Relaxed structures from a DFT study of CH3C(CH2)N adsorbed on Ni/Si-terminated NiSi(010) (axes b < a < c)

They can include metastable forms and reference structures, such as a clean host or a free molecule. Learned potentials proposed many of the starting structures, and made any amorphous part.

A slab (C3H5NNi40Si40), relaxed in rev-vdW-DF2 with the first 32 atoms held:
89
Lattice="11.2008 0 0 -5.6004 10.3126 0 0 0 25" pbc="T T F"
Ni 1.742 0.04 6
Ni 7.342 0.04 6
Si -0.473 0.931 6
Si 5.128 0.931 6
Ni 1.058 2.618 6
Ni 6.659 2.618 6
Si 3.273 3.509 6
Si 8.873 3.509 6
Ni 1.742 5.196 6
Ni 7.343 5.196 6
Si -0.473 6.087 6
Si 5.128 6.087 6
Ni 1.058 7.774 6
Ni 6.659 7.774 6
Si -2.328 8.666 6
Si 3.273 8.666 6
Si 2.328 1.647 7.682
Si 7.928 1.647 7.682
Ni -1.058 2.538 7.682
Ni 4.542 2.538 7.682
Si 0.473 4.225 7.682
Si 6.073 4.225 7.682
Ni -1.742 5.117 7.682
Ni 3.858 5.117 7.682
Si -3.273 6.803 7.682
Si 2.328 6.803 7.682
Ni -1.058 7.695 7.682
Ni 4.542 7.695 7.682
Si 0.473 9.382 7.682
Si 6.073 9.382 7.682
Ni -1.742 10.273 7.682
Ni 3.858 10.273 7.682
Si 5.165 0.951 9.313
Ni 6.681 2.637 9.349
Si 3.259 3.536 9.329
Ni 7.361 5.195 9.344
Si -0.455 6.084 9.342
Si 5.142 6.089 9.347
Si -2.365 8.666 9.331
Ni 7.361 0.05 9.363
Ni 1.712 0.051 9.39
Si -0.497 0.941 9.376
Ni 1.036 2.629 9.352
Si 8.896 3.49 9.379
Ni 1.745 5.212 9.359
Ni 1.072 7.782 9.389
Ni 6.646 7.787 9.364
Si 3.274 8.676 9.355
Ni -1.736 10.3 10.928
Si 2.371 1.699 10.986
Ni 4.541 2.564 10.96
Si 0.455 4.198 11.033
Si 6.091 4.221 11.022
Ni -1.726 5.1 11.016
Ni 3.896 5.119 11.033
Si -3.242 6.786 11.02
Ni -1.082 7.68 10.977
Ni 4.519 7.69 11.023
Si 0.398 9.402 10.987
Si 7.938 1.643 11.062
Ni -1.082 2.511 11.139
Si 2.365 6.792 11.072
Si 6.018 9.39 11.072
Ni 3.867 10.268 11.092
Ni 1.809 0.107 12.467
Ni 7.218 0.086 12.533
Ni 0.998 7.824 12.488
Ni 6.715 7.817 12.54
Ni 6.625 2.648 12.573
Ni 1.123 2.654 12.562
Ni 1.744 5.192 12.558
Ni 7.356 5.23 12.581
Si -0.389 6.051 12.64
Si 5.254 6.088 12.622
Si -2.357 8.681 12.625
Si 5.093 0.941 12.659
Si 3.257 3.47 12.688
Si 8.776 3.498 12.713
Si 3.119 8.681 12.693
Si -0.349 0.914 12.774
N 4.037 8.429 14.156
C 10.139 0.499 14.531
H 9.08 0.815 14.529
C 4.649 9.338 14.832
H -0.513 1.105 15.268
H -4.613 9.343 15.733
C 5.577 8.954 15.948
H 5.62 7.865 16.064
H 5.254 9.419 16.893

A slab (C3H5NNi40Si40), relaxed in rev-vdW-DF2 with the first 32 atoms held:
89
Lattice="11.2008 0 0 -5.6004 10.3126 0 0 0 25" pbc="T T F"
Ni 1.742 0.04 6
Ni 7.342 0.04 6
Si -0.473 0.931 6
Si 5.128 0.931 6
Ni 1.058 2.618 6
Ni 6.659 2.618 6
Si 3.273 3.509 6
Si 8.873 3.509 6
Ni 1.742 5.196 6
Ni 7.343 5.196 6
Si -0.473 6.087 6
Si 5.128 6.087 6
Ni 1.058 7.774 6
Ni 6.659 7.774 6
Si -2.328 8.666 6
Si 3.273 8.666 6
Si 2.328 1.647 7.682
Si 7.928 1.647 7.682
Ni -1.058 2.538 7.682
Ni 4.542 2.538 7.682
Si 0.473 4.225 7.682
Si 6.073 4.225 7.682
Ni -1.742 5.117 7.682
Ni 3.858 5.117 7.682
Si -3.273 6.803 7.682
Si 2.328 6.803 7.682
Ni -1.058 7.695 7.682
Ni 4.542 7.695 7.682
Si 0.473 9.382 7.682
Si 6.073 9.382 7.682
Ni -1.742 10.273 7.682
Ni 3.858 10.273 7.682
Ni 1.051 2.615 9.34
Si 3.23 3.502 9.322
Si 8.832 3.539 9.306
Si 5.172 6.132 9.302
Ni 1.758 0.024 9.369
Ni 7.335 0.042 9.374
Si -0.455 0.875 9.36
Si 5.132 0.901 9.356
Ni 6.659 2.613 9.377
Ni 1.72 5.223 9.361
Ni 7.357 5.226 9.368
Si -0.507 6.122 9.386
Ni 1.038 7.798 9.357
Ni 6.684 7.799 9.355
Si -2.292 8.637 9.399
Si 3.29 8.72 9.363
Ni -1.059 2.535 10.856
Ni 3.866 5.155 10.862
Si 2.381 1.635 10.999
Si 7.959 1.605 11.05
Ni 4.528 2.505 10.957
Si 0.43 4.248 11
Si 5.99 4.243 10.972
Si 2.368 6.862 10.973
Ni 4.534 7.727 11.006
Ni -1.726 5.117 11.097
Si -3.296 6.798 11.096
Si 0.438 9.324 11.064
Si 6.103 9.367 11.061
Ni -1.753 10.232 11.067
Ni -1.129 7.655 11.213
Ni 3.946 10.306 11.183
Ni 1.849 5.237 12.423
Ni 6.58 2.642 12.48
Ni 1.234 2.756 12.49
Si 8.71 3.461 12.538
Ni 7.232 5.195 12.541
Ni 7.332 0.029 12.566
Ni 1.654 0.179 12.617
Ni 1.087 7.744 12.583
Ni 6.57 7.776 12.616
Si 5.202 0.868 12.674
Si 3.412 3.606 12.668
Si 5.084 5.998 12.669
Si 3.197 8.602 12.692
Si -0.451 1.243 12.756
Si -0.318 5.935 12.816
Si -2.537 8.698 12.755
N -1.27 2.801 13.74
C -0.956 5.109 14.525
C -0.655 3.648 14.55
H -2.042 5.313 14.558
H 0.657 2.127 15.366
H -0.459 5.622 15.36
C 0.376 3.175 15.529
H 1.276 3.807 15.487
H -0.045 3.279 16.545

A slab (C3H5NNi40Si40), relaxed in rev-vdW-DF2 with the first 32 atoms held:
89
Lattice="11.2008 0 0 -5.6004 10.3126 0 0 0 25" pbc="T T F"
Ni 1.742 0.04 6
Ni 7.342 0.04 6
Si -0.473 0.931 6
Si 5.128 0.931 6
Ni 1.058 2.618 6
Ni 6.659 2.618 6
Si 3.273 3.509 6
Si 8.873 3.509 6
Ni 1.742 5.196 6
Ni 7.343 5.196 6
Si -0.473 6.087 6
Si 5.128 6.087 6
Ni 1.058 7.774 6
Ni 6.659 7.774 6
Si -2.328 8.666 6
Si 3.273 8.666 6
Si 2.328 1.647 7.682
Si 7.928 1.647 7.682
Ni -1.058 2.538 7.682
Ni 4.542 2.538 7.682
Si 0.473 4.225 7.682
Si 6.073 4.225 7.682
Ni -1.742 5.117 7.682
Ni 3.858 5.117 7.682
Si -3.273 6.803 7.682
Si 2.328 6.803 7.682
Ni -1.058 7.695 7.682
Ni 4.542 7.695 7.682
Si 0.473 9.382 7.682
Si 6.073 9.382 7.682
Ni -1.742 10.273 7.682
Ni 3.858 10.273 7.682
Si -0.439 0.944 9.315
Ni 1.08 2.635 9.346
Si 8.846 3.526 9.317
Ni 1.764 5.196 9.337
Si -0.456 6.108 9.345
Si 5.144 6.088 9.345
Si 3.237 8.665 9.333
Ni 1.759 0.045 9.36
Ni 7.314 0.049 9.389
Si 5.103 0.936 9.383
Ni 6.633 2.625 9.355
Si 3.298 3.496 9.378
Ni 7.342 5.214 9.358
Ni 1.047 7.794 9.368
Ni 6.674 7.785 9.388
Si -2.315 8.675 9.367
Ni -1.062 2.559 10.936
Ni 3.853 10.292 10.942
Si 2.341 1.638 11.045
Si 7.971 1.691 10.992
Si 0.471 4.235 11.002
Si 6.064 4.2 11.037
Ni -1.716 5.119 10.988
Ni 3.883 5.106 11.025
Si 2.353 6.779 11.019
Ni 4.519 7.684 10.989
Si 5.998 9.403 10.988
Ni 4.527 2.517 11.139
Si -3.228 6.808 11.065
Ni -1.081 7.699 11.068
Si 0.431 9.384 11.084
Ni -1.728 10.266 11.099
Ni 1.61 0.099 12.518
Ni 7.388 0.117 12.506
Ni 1.004 2.65 12.538
Ni 7.372 5.204 12.547
Ni 1.103 7.79 12.547
Ni 6.626 7.841 12.493
Ni 6.75 2.671 12.563
Ni 1.742 5.216 12.571
Si -0.369 6.052 12.622
Si 5.244 6.07 12.626
Si 3.207 8.671 12.618
Si 10.682 0.946 12.662
Si 3.147 3.482 12.682
Si 8.894 3.482 12.679
Si -2.456 8.716 12.736
Si 5.233 0.966 12.793
N 4.442 0.89 14.328
H -0.591 8.52 14.381
C -1.648 8.819 14.502
C -1.707 10.239 14.978
H -2.142 8.112 15.185
H -3.523 10.175 16.105
C 3.119 0.206 16.234
H 3.124 1.277 16.466
H -2.064 9.95 17.08

A slab (C3H5NNi40Si40), relaxed in rev-vdW-DF2 with the first 32 atoms held:
89
Lattice="11.2008 0 0 -5.6004 10.3126 0 0 0 25" pbc="T T F"
Ni 1.742 0.04 6
Ni 7.342 0.04 6
Si -0.473 0.931 6
Si 5.128 0.931 6
Ni 1.058 2.618 6
Ni 6.659 2.618 6
Si 3.273 3.509 6
Si 8.873 3.509 6
Ni 1.742 5.196 6
Ni 7.343 5.196 6
Si -0.473 6.087 6
Si 5.128 6.087 6
Ni 1.058 7.774 6
Ni 6.659 7.774 6
Si -2.328 8.666 6
Si 3.273 8.666 6
Si 2.328 1.647 7.682
Si 7.928 1.647 7.682
Ni -1.058 2.538 7.682
Ni 4.542 2.538 7.682
Si 0.473 4.225 7.682
Si 6.073 4.225 7.682
Ni -1.742 5.117 7.682
Ni 3.858 5.117 7.682
Si -3.273 6.803 7.682
Si 2.328 6.803 7.682
Ni -1.058 7.695 7.682
Ni 4.542 7.695 7.682
Si 0.473 9.382 7.682
Si 6.073 9.382 7.682
Ni -1.742 10.273 7.682
Ni 3.858 10.273 7.682
Ni 1.777 0.056 9.338
Si -0.434 0.987 9.302
Ni 6.643 2.61 9.341
Si 3.263 3.503 9.348
Si 5.191 6.059 9.29
Ni 6.686 7.792 9.336
Si -2.32 8.68 9.349
Si 3.186 8.677 9.273
Ni 7.299 0.045 9.395
Si 5.115 0.875 9.39
Ni 1.077 2.647 9.382
Si 8.874 3.55 9.365
Ni 1.723 5.22 9.402
Ni 7.363 5.213 9.368
Si -0.506 6.092 9.383
Ni 1.018 7.786 9.359
Ni 4.555 7.701 10.762
Ni 3.862 10.31 10.85
Ni 3.879 5.125 10.929
Si 6.013 9.43 10.924
Si 2.393 1.567 11.039
Si 7.931 1.673 11.018
Ni 4.558 2.482 11.018
Ni -1.099 2.588 11.032
Si 6.039 4.203 11.006
Si 2.413 6.914 11.041
Ni -1.159 7.69 11.049
Si 0.442 4.243 11.066
Si -3.34 6.832 11.102
Ni -1.711 5.192 11.166
Si 0.597 9.125 11.239
Ni -1.67 10.195 11.192
Ni 1.854 5.246 12.44
Ni 1.605 0.071 12.542
Ni 1.048 2.595 12.487
Ni 6.375 7.879 12.518
Ni 7.556 0.032 12.558
Si 5.401 0.85 12.6
Si 10.669 0.892 12.647
Ni 6.663 2.671 12.581
Si 3.185 3.45 12.582
Ni 7.242 5.239 12.562
Si 5.095 6.034 12.629
Si -0.136 6.358 12.636
Si 8.748 3.543 12.661
Si -2.593 8.619 12.735
Si 3.74 8.734 12.692
Ni 1.677 7.832 12.969
N 0.108 7.321 14.099
H -2.501 6.983 14.558
C -2.135 8.023 14.559
C -0.683 8.098 14.778
H -2.731 8.623 15.261
H 0.953 9.222 15.616
H -0.609 10.104 15.56
C -0.134 9.124 15.723
H -0.374 8.823 16.758

A slab (C3H5NNi40Si40), relaxed in rev-vdW-DF2 with the first 32 atoms held:
89
Lattice="11.2008 0 0 -5.6004 10.3126 0 0 0 25" pbc="T T F"
Ni 1.742 0.04 6
Ni 7.342 0.04 6
Si -0.473 0.931 6
Si 5.128 0.931 6
Ni 1.058 2.618 6
Ni 6.659 2.618 6
Si 3.273 3.509 6
Si 8.873 3.509 6
Ni 1.742 5.196 6
Ni 7.343 5.196 6
Si -0.473 6.087 6
Si 5.128 6.087 6
Ni 1.058 7.774 6
Ni 6.659 7.774 6
Si -2.328 8.666 6
Si 3.273 8.666 6
Si 2.328 1.647 7.682
Si 7.928 1.647 7.682
Ni -1.058 2.538 7.682
Ni 4.542 2.538 7.682
Si 0.473 4.225 7.682
Si 6.073 4.225 7.682
Ni -1.742 5.117 7.682
Ni 3.858 5.117 7.682
Si -3.273 6.803 7.682
Si 2.328 6.803 7.682
Ni -1.058 7.695 7.682
Ni 4.542 7.695 7.682
Si 0.473 9.382 7.682
Si 6.073 9.382 7.682
Ni -1.742 10.273 7.682
Ni 3.858 10.273 7.682
Si -0.437 0.899 9.32
Si 5.14 0.918 9.338
Ni 1.062 2.629 9.329
Ni 6.649 2.634 9.348
Si 3.235 3.511 9.316
Si 8.812 3.556 9.275
Si 5.158 6.128 9.31
Ni 7.345 0.044 9.358
Ni 1.745 0.064 9.414
Ni 1.717 5.196 9.399
Ni 7.353 5.234 9.356
Si -0.479 6.056 9.393
Ni 1.042 7.773 9.356
Ni 6.68 7.795 9.375
Si -2.327 8.674 9.366
Si 3.274 8.687 9.362
Ni -1.127 2.534 10.8
Ni 4.55 2.547 10.922
Ni 3.882 5.143 10.911
Si 7.921 1.645 11.024
Si 6.043 4.256 10.985
Si 2.359 6.823 11.012
Ni 4.53 7.701 11.025
Si 0.435 9.378 11.024
Ni -1.758 10.31 11.039
Ni 9.511 0.015 11.07
Si 2.364 1.775 11.107
Ni -1.669 5.045 11.146
Si -3.242 6.735 11.082
Ni -1.082 7.684 11.059
Si 6.052 9.366 11.06
Si 0.583 3.971 11.189
Ni 7.325 0.077 12.541
Ni 1.667 0.16 12.542
Ni 6.58 2.667 12.517
Ni 1.878 5.209 12.543
Si -0.221 6.059 12.534
Si 5.202 0.903 12.646
Si -0.387 1.277 12.575
Ni 7.326 5.149 12.582
Ni 1.101 7.838 12.558
Ni 6.619 7.756 12.561
Si -2.511 8.697 12.605
Si 3.208 8.69 12.64
Si 8.776 3.353 12.681
Si 3.591 3.637 12.735
Si 5.176 5.973 12.69
Ni 1.516 2.708 13.017
N -1.278 2.407 13.765
C -0.442 2.978 14.681
H -1.553 4.852 14.789
H 0.883 1.306 15.038
C 0.804 2.397 15.005
C -0.879 4.224 15.391
H -0.016 4.821 15.713
H 1.399 2.915 15.761
H -1.436 3.919 16.294
